Relaxed structures: Pm-3m ScAl3(110) on Cc Cu2GeSe3(010)

2 cells of ScAl3(110) on 1 of Cu2GeSe3(010), with [1-1-1] along [100]; the film is strained by −3.6% and −4.4% in the plane and +2.4% along its normal. The learned potential PET-MAD placed the film on the substrate, for up to three pairs of terminations. DFT then relaxed up to 6 Å on each side of the interface, with the rest of the substrate held and the rest of the film rigid, and the same atoms of each slab alone.

The interface (24 Al, 16 Cu, 8 Ge, 8 Sc and 24 Se atoms), relaxed in r2SCAN+rVV10:
80
Lattice="6.7544 0 0 2.2289 6.4211 0 0 0 48" pbc="T T F"
Se 4.342 0.842 6.797
Se 2.066 3.983 6.892
Ge 4.053 3.005 7.562
Cu 8.474 6.187 7.689
Cu 3.401 0.118 8.891
Se 1.08 0.874 9.036
Cu 7.79 3.293 8.968
Se 5.524 4.112 9
Ge 6.646 0.155 10.937
Se 4.372 0.816 10.977
Cu 4.47 3.204 10.963
Se 2.186 4.075 10.961
Cu 3.364 0 12.974
Se 1.094 0.86 12.966
Ge 7.739 3.352 12.991
Se 5.472 4.036 12.965
Cu 6.667 0.034 14.881
Se 4.432 0.865 14.92
Cu 4.404 3.244 14.948
Se 2.169 4.075 14.908
Ge 3.247 0.141 16.838
Se 0.981 0.826 16.864
Cu 7.855 3.211 16.854
Se 5.585 4.07 16.863
Cu 6.741 0 18.866
Se 4.471 0.86 18.858
Ge 4.362 3.352 18.882
Se 2.095 4.036 18.856
Cu 3.29 0.034 20.772
Se 1.054 0.865 20.812
Cu 7.782 3.244 20.84
Se 5.546 4.075 20.8
Ge 6.624 0.141 22.729
Cu 4.478 3.211 22.746
Se 4.358 0.826 22.755
Se 2.208 4.07 22.754
Se 1.094 0.86 24.74
Se 5.48 4.047 24.712
Cu 5.569 6.417 24.731
Ge 7.74 3.358 24.789
Cu 6.654 0.027 26.637
Se 4.445 0.882 26.632
Cu 4.414 3.242 26.663
Se 2.187 4.071 26.718
Se 1.023 0.785 28.608
Se 5.454 4.066 28.636
Ge 3.481 0.168 28.668
Cu 7.835 3.299 28.678
Sc 6.312 2.212 30.669
Sc 4.005 5.39 30.7
Al 1.774 3.793 30.989
Al 4.065 0.61 31.085
Al 8.527 6.194 32.348
Al 1.763 1.381 32.381
Al 4.025 3.002 32.35
Al 6.261 4.583 32.383
Al 6.27 2.182 33.866
Sc 1.767 3.79 33.93
Al 4.014 5.397 33.87
Sc 4.03 0.581 33.957
Al 1.764 1.38 35.353
Al 4.031 3.001 35.353
Al 6.26 4.584 35.352
Al 8.528 6.204 35.354
Al 4.034 0.582 36.85
Sc 6.277 2.188 36.853
Al 1.771 3.793 36.85
Sc 4.015 5.399 36.853
Al 1.765 1.376 38.346
Al 4.036 2.999 38.347
Al 6.257 4.587 38.346
Al 8.528 6.209 38.347
Sc 4.029 0.583 39.739
Sc 1.766 3.794 39.739
Al 6.276 2.187 39.962
Al 4.013 5.398 39.962
Al 1.734 1.36 41.274
Al 4.056 3.019 41.28
Al 6.226 4.571 41.274
Al 8.547 6.229 41.28

The strained slab of Pm-3m ScAl3(110) alone (24 Al and 8 Sc atoms), relaxed in r2SCAN+rVV10:
32
Lattice="6.7544 0 0 2.2289 6.4211 0 0 0 24" pbc="T T F"
Sc 6.265 2.179 6.824
Sc 4.003 5.389 6.824
Al 4.019 0.573 6.873
Al 1.757 3.784 6.873
Al 1.768 1.378 8.303
Al 4.008 2.979 8.303
Al 6.26 4.588 8.303
Al 8.5 6.19 8.303
Sc 4.019 0.573 9.849
Al 6.265 2.179 9.797
Sc 1.757 3.784 9.849
Al 4.002 5.389 9.797
Al 1.756 1.369 11.268
Al 4.021 2.987 11.268
Al 6.247 4.579 11.268
Al 8.512 6.198 11.268
Al 4.021 0.572 12.759
Sc 6.264 2.178 12.762
Al 1.758 3.782 12.759
Sc 4.002 5.388 12.762
Al 1.752 1.366 14.255
Al 4.023 2.988 14.255
Al 6.244 4.576 14.255
Al 8.515 6.199 14.255
Sc 4.016 0.573 15.647
Sc 1.753 3.784 15.647
Al 6.263 2.177 15.871
Al 4 5.387 15.871
Al 1.721 1.35 17.182
Al 4.043 3.008 17.188
Al 6.213 4.56 17.182
Al 8.534 6.219 17.188

The interface (24 Al, 16 Cu, 8 Ge, 8 Sc and 24 Se atoms), relaxed in r2SCAN+rVV10:
80
Lattice="6.7544 0 0 2.2289 6.4211 0 0 0 48" pbc="T T F"
Se 4.342 0.842 7.008
Se 2.066 3.983 7.103
Ge 4.053 3.005 7.773
Cu 8.474 6.187 7.9
Cu 3.401 0.118 9.102
Se 1.08 0.874 9.247
Cu 7.79 3.293 9.179
Se 5.524 4.112 9.211
Ge 6.646 0.155 11.148
Se 4.372 0.816 11.188
Cu 4.47 3.204 11.174
Se 2.186 4.075 11.172
Cu 3.364 0 13.185
Se 1.094 0.86 13.177
Ge 7.739 3.352 13.202
Se 5.472 4.036 13.176
Cu 6.667 0.034 15.091
Se 4.432 0.865 15.131
Se 2.169 4.075 15.119
Cu 4.404 3.244 15.159
Ge 3.247 0.141 17.049
Se 0.981 0.826 17.075
Cu 7.855 3.211 17.065
Se 5.585 4.07 17.073
Cu 6.741 0 19.077
Se 4.471 0.86 19.069
Ge 4.362 3.352 19.093
Se 2.095 4.036 19.067
Cu 3.29 0.034 20.983
Se 1.054 0.865 21.023
Se 5.546 4.075 21.011
Cu 7.782 3.244 21.05
Ge 6.624 0.141 22.94
Se 4.358 0.826 22.966
Cu 4.478 3.211 22.957
Se 2.208 4.07 22.965
Se 1.114 0.867 24.927
Se 5.497 4.073 24.888
Cu 3.358 0.012 24.977
Ge 7.747 3.362 25.016
Cu 4.336 3.13 26.667
Cu 8.761 6.415 26.654
Se 4.37 0.823 27.01
Se 2.172 4.063 26.963
Se 1.014 0.833 28.613
Se 5.499 4.067 28.619
Cu 1.19 3.379 29.138
Ge 4.167 0.67 29.41
Al 4.145 3.287 30.474
Al 8.84 6.216 30.48
Al 1.983 1.606 30.696
Al 6.545 4.719 30.7
Sc 4.297 0.77 32.062
Al 6.507 2.35 32.064
Al 4.267 5.578 32.082
Sc 2.019 3.967 32.172
Al 2.037 1.567 33.594
Al 4.28 3.161 33.588
Al 6.527 4.778 33.594
Al 8.762 6.385 33.587
Al 4.286 0.761 35.08
Sc 6.532 2.367 35.066
Al 2.022 3.971 35.081
Sc 4.267 5.575 35.052
Al 2.026 1.559 36.568
Al 4.282 3.172 36.569
Al 6.517 4.77 36.568
Al 8.774 6.383 36.569
Sc 4.285 0.761 37.981
Sc 2.022 3.972 37.981
Al 6.531 2.368 38.06
Al 4.268 5.579 38.06
Al 2.035 1.568 39.543
Al 4.271 3.167 39.545
Al 6.527 4.779 39.543
Al 8.763 6.378 39.545
Al 4.287 0.764 40.969
Sc 6.529 2.369 41.038
Al 2.025 3.974 40.969
Sc 4.266 5.579 41.038

The strained slab of Pm-3m ScAl3(110) alone (24 Al and 8 Sc atoms), relaxed in r2SCAN+rVV10:
32
Lattice="6.7544 0 0 2.2289 6.4211 0 0 0 24" pbc="T T F"
Al 1.991 1.533 6.821
Al 4.308 3.19 6.819
Al 6.482 4.743 6.821
Al 8.8 6.4 6.819
Al 6.528 2.362 8.117
Al 4.265 5.572 8.118
Sc 4.283 0.756 8.353
Sc 2.02 3.967 8.353
Al 2.003 1.542 9.731
Al 4.301 3.182 9.731
Al 6.494 4.752 9.731
Al 8.793 6.393 9.731
Al 4.284 0.756 11.214
Sc 6.53 2.362 11.244
Al 2.021 3.967 11.214
Sc 4.267 5.572 11.244
Al 2.026 1.555 12.72
Al 4.282 3.168 12.721
Al 6.517 4.766 12.72
Al 8.773 6.379 12.721
Sc 4.285 0.757 14.133
Sc 2.022 3.968 14.133
Al 6.53 2.364 14.211
Al 4.268 5.574 14.211
Al 2.035 1.564 15.694
Al 4.271 3.163 15.697
Al 6.527 4.775 15.694
Al 8.762 6.374 15.697
Al 4.287 0.759 17.121
Al 2.024 3.97 17.121
Sc 6.529 2.365 17.189
Sc 4.266 5.575 17.189
